Relaxed crystal structures

RbHoBr4 (C2/c), relaxed in r2SCAN+rVV10:
{"group": "C2/c", "cell": {"a": 10.588, "b": 15.168, "c": 7.149, "beta": 113.34}, "sites": [["Rb", "4e", 0, 0.2723, 0.25], ["Ho", "4e", 0, 0.927, 0.25], ["Br", "8f", 0.1556, 0.0647, 0.1721], ["Br", "8f", 0.1777, 0.1937, 0.7206]]}

RbIF4 (I4/mcm), relaxed in r2SCAN+rVV10:
{"group": "I4/mcm", "cell": {"a": 6.473, "c": 11.664}, "sites": [["Rb", "4a", 0, 0, 0.25], ["I", "4d", 0, 0.5, 0], ["F", "16l", 0.1559, 0.6559, 0.1241]]}

RbScF4 (Cmcm), relaxed in r2SCAN+rVV10:
{"group": "Cmcm", "cell": {"a": 4.085, "b": 12.826, "c": 7.963}, "sites": [["Rb", "4c", 0, 0.2691, 0.25], ["Sc", "4a", 0, 0, 0], ["F", "4b", 0, 0.5, 0], ["F", "4c", 0, 0.0356, 0.25], ["F", "8f", 0, 0.1502, 0.5499]]}

RbScF4 (Pmmn), relaxed in r2SCAN+rVV10:
{"group": "Pmmn", "origin": 2, "cell": {"a": 7.743, "b": 7.761, "c": 6.438}, "sites": [["Rb", "2a", 0.25, 0.25, 0.5126], ["Rb", "2b", 0.25, 0.75, 0.5384], ["Sc", "4c", 0, 0, 0], ["F", "4e", 0.25, 0.0641, 0.9372], ["F", "4f", 0.9432, 0.25, 0.0657], ["F", "8g", 0.0475, 0.9684, 0.2967]]}

RbClO4 (Pnma), relaxed in r2SCAN+rVV10:
{"group": "Pnma", "cell": {"a": 9.158, "b": 5.681, "c": 7.371}, "sites": [["Rb", "4c", 0.1811, 0.25, 0.1624], ["Cl", "4c", 0.0702, 0.25, 0.6905], ["O", "4c", 0.1908, 0.25, 0.5633], ["O", "4c", 0.4325, 0.25, 0.9045], ["O", "8d", 0.0802, 0.0423, 0.8051]]}

RbSmSe4 (P4/nbm), relaxed in r2SCAN+rVV10:
{"group": "P4/nbm", "origin": 2, "cell": {"a": 6.327, "c": 8.551}, "sites": [["Rb", "2a", 0.25, 0.25, 0], ["Sm", "2b", 0.25, 0.25, 0.5], ["Se", "8m", 0.1159, 0.8841, 0.2952]]}
